Relaxed structures: I4/mmm In(001) on I-4 Ni3P(110)

10 cells of In(001) on 4 of Ni3P(110), with [100] along [1-1-1]; the film is strained by +2.5% and −3.6% in the plane and +1.4% along its normal. The learned potential PET-MAD placed the film on the substrate, for up to three pairs of terminations. DFT then relaxed up to 6 Å on each side of the interface, with the rest of the substrate held and the rest of the film rigid, and the same atoms of each slab alone.

The interface (In50Ni96P32), relaxed in r2SCAN+rVV10:
178
Lattice="-2.1585 6.2539 0 -15.1094 -6.2539 0 0 0 35.84" pbc="T T F"
Ni -15.088 -3.299 6.749
Ni -10.771 -3.299 6.749
Ni -16.073 -0.89 6.704
Ni -11.756 -0.89 6.704
Ni -7.439 -0.89 6.704
Ni -3.122 -0.89 6.704
Ni -8.613 2.955 6.749
Ni -4.296 2.955 6.749
P -13.922 -1.519 6.876
P -9.605 -1.519 6.876
P -5.288 -1.519 6.876
P -3.13 4.735 6.876
Ni -14.007 0.662 6.985
Ni -9.69 0.662 6.985
Ni -5.373 0.662 6.985
Ni -1.056 0.662 6.985
P -13.991 -5.053 7.299
P -11.833 1.201 7.299
P -7.516 1.201 7.299
P -3.199 1.2 7.299
Ni -12.854 -3.221 7.779
Ni -8.537 -3.221 7.779
Ni -6.378 3.033 7.779
Ni -2.061 3.033 7.779
Ni -15.126 -1.93 8.832
Ni -10.809 -1.93 8.832
Ni -6.492 -1.93 8.832
Ni -12.943 -0.668 8.773
Ni -8.626 -0.668 8.773
Ni -4.309 -0.668 8.773
Ni -4.333 4.324 8.832
Ni -2.15 5.586 8.773
Ni -15.12 -4.321 9.136
Ni -10.803 -4.321 9.136
Ni -8.645 1.933 9.136
Ni -4.328 1.933 9.136
Ni -15.123 0.707 9.264
Ni -10.806 0.707 9.264
Ni -6.489 0.707 9.264
Ni -2.172 0.707 9.264
Ni -12.908 -2.913 10.164
Ni -8.591 -2.913 10.164
Ni -6.433 3.341 10.164
Ni -2.116 3.341 10.164
P -14.115 -1.033 10.496
P -9.798 -1.033 10.496
P -5.481 -1.033 10.496
P -3.323 5.221 10.496
P -13.952 -4.612 11.026
P -11.793 1.642 11.026
P -7.477 1.642 11.026
P -3.16 1.642 11.026
Ni -16.268 -0.632 11.074
Ni -11.951 -0.632 11.074
Ni -7.634 -0.632 11.074
Ni -3.317 -0.632 11.074
Ni -15.13 -2.801 11.392
Ni -10.813 -2.801 11.392
Ni -8.655 3.453 11.392
Ni -4.338 3.453 11.392
Ni -13.929 1.045 11.451
Ni -9.612 1.045 11.451
Ni -5.295 1.045 11.451
Ni -0.978 1.045 11.451
Ni -12.963 -3.432 12.766
Ni -8.64 -3.43 12.778
Ni -13.929 -1.037 12.758
Ni -9.612 -1.036 12.759
Ni -5.3 -1.033 12.765
Ni -6.486 2.822 12.771
Ni -2.171 2.818 12.779
Ni -3.141 5.216 12.759
Ni -14.126 -5.591 13.137
Ni -11.945 0.663 13.126
Ni -7.643 0.664 13.138
Ni -3.325 0.659 13.141
P -16.109 -1.624 13.164
P -11.787 -1.624 13.161
P -7.469 -1.62 13.168
P -5.317 4.631 13.167
P -14.1 1.067 13.687
P -9.779 1.065 13.712
P -5.466 1.069 13.712
P -1.153 1.062 13.72
Ni -15.069 -3.317 14.05
Ni -10.746 -3.309 14.059
Ni -8.589 2.943 14.056
Ni -4.274 2.945 14.058
Ni -15.105 -0.669 14.921
Ni -10.767 -0.674 14.923
Ni -6.471 -0.653 14.937
Ni -2.138 -0.674 14.928
Ni -12.978 -1.915 15.025
Ni -8.651 -1.908 15.048
Ni -2.184 4.337 15.05
Ni -6.51 4.352 15.04
Ni -13.038 -4.297 15.321
Ni -6.56 1.976 15.346
Ni -10.851 1.987 15.358
Ni -2.22 1.981 15.376
Ni -15.111 -5.563 15.522
Ni -12.939 0.69 15.458
Ni -8.645 0.7 15.518
Ni -4.309 0.718 15.516
Ni -15.088 -2.873 16.43
Ni -8.635 3.403 16.435
Ni -4.204 3.396 16.445
Ni -10.627 -2.834 16.459
P -16.265 -1.025 16.782
P -11.914 -0.986 16.761
P -7.648 -1.01 16.792
P -3.299 -0.966 16.769
P -11.83 -4.593 17.118
P -1.077 1.645 17.203
P -9.731 1.666 17.208
P -5.402 1.656 17.186
Ni -14.095 -0.555 17.34
Ni -5.494 -0.54 17.393
Ni -3.305 5.721 17.421
Ni -12.891 -2.792 17.482
Ni -9.754 -0.51 17.462
Ni -6.441 3.49 17.526
Ni -11.874 1.057 17.63
Ni -13.982 -5.218 17.72
Ni -7.559 1.074 17.701
Ni -3.259 1.069 17.732
Ni -2.096 3.473 17.842
Ni -8.57 -2.773 17.933
In -14.652 -2.826 19.25
In -10.945 -2.244 19.228
In -8.306 3.385 19.239
In -4.472 3.806 19.215
In -8.218 -0.57 19.717
In -14.218 0.403 19.745
In -2.045 5.601 19.712
In -4.754 0.078 19.812
In -11.204 1.615 20
In -2.113 1.847 20.012
In -6.823 1.76 21.44
In -12.446 -1.179 21.762
In -14.732 -4.924 21.976
In -2.579 -0.428 22.035
In -11.641 -4.147 22.124
In -8.699 -2.577 22.138
In -15.685 -1.882 22.089
In -5.681 -1.572 22.167
In -9.652 0.494 22.221
In -3.879 2.808 22.184
In -13.718 -3.021 24.429
In -10.696 -1.77 24.429
In -7.674 -0.52 24.429
In -14.797 0.106 24.429
In -4.652 0.731 24.429
In -11.775 1.357 24.429
In -1.63 1.982 24.429
In -8.753 2.607 24.429
In -5.731 3.858 24.429
In -2.71 5.109 24.429
In -14.688 -5.217 26.783
In -11.666 -3.966 26.783
In -8.644 -2.716 26.783
In -15.767 -2.09 26.783
In -5.622 -1.465 26.783
In -12.745 -0.839 26.783
In -2.6 -0.214 26.783
In -9.723 0.411 26.783
In -6.702 1.662 26.783
In -3.68 2.913 26.783
In -13.716 -3.022 29.166
In -10.694 -1.771 29.166
In -7.672 -0.521 29.166
In -14.795 0.105 29.166
In -4.65 0.73 29.166
In -11.773 1.355 29.166
In -1.628 1.981 29.166
In -8.751 2.606 29.166
In -5.729 3.857 29.166
In -2.707 5.108 29.166

The strained slab of I4/mmm In(001) alone (In50), relaxed in r2SCAN+rVV10:
50
Lattice="-2.1585 6.2539 0 -15.1094 -6.2539 0 0 0 23.04" pbc="T T F"
In -13.729 -3.029 6.783
In -10.707 -1.779 6.783
In -7.685 -0.528 6.783
In -14.808 0.098 6.783
In -4.663 0.723 6.783
In -11.786 1.348 6.783
In -1.641 1.974 6.783
In -8.764 2.599 6.783
In -5.742 3.85 6.783
In -2.72 5.101 6.783
In -14.7 -5.221 9.166
In -11.679 -3.971 9.166
In -8.657 -2.72 9.166
In -15.78 -2.094 9.166
In -5.635 -1.469 9.166
In -12.758 -0.844 9.166
In -2.613 -0.218 9.166
In -9.736 0.407 9.166
In -6.714 1.658 9.166
In -3.692 2.909 9.166
In -13.729 -3.03 11.52
In -10.707 -1.779 11.52
In -7.686 -0.529 11.52
In -14.809 0.097 11.52
In -4.664 0.722 11.52
In -11.787 1.348 11.52
In -1.642 1.973 11.52
In -8.765 2.598 11.52
In -5.743 3.849 11.52
In -2.721 5.1 11.52
In -14.7 -5.226 13.874
In -11.678 -3.975 13.874
In -8.656 -2.725 13.874
In -15.779 -2.099 13.874
In -5.634 -1.474 13.874
In -12.757 -0.848 13.874
In -2.612 -0.223 13.874
In -9.735 0.402 13.874
In -6.713 1.653 13.874
In -3.691 2.904 13.874
In -13.727 -3.031 16.257
In -10.705 -1.78 16.257
In -7.684 -0.53 16.257
In -14.806 0.096 16.257
In -4.662 0.721 16.257
In -11.785 1.347 16.257
In -1.64 1.972 16.257
In -8.763 2.597 16.257
In -5.741 3.848 16.257
In -2.719 5.099 16.257
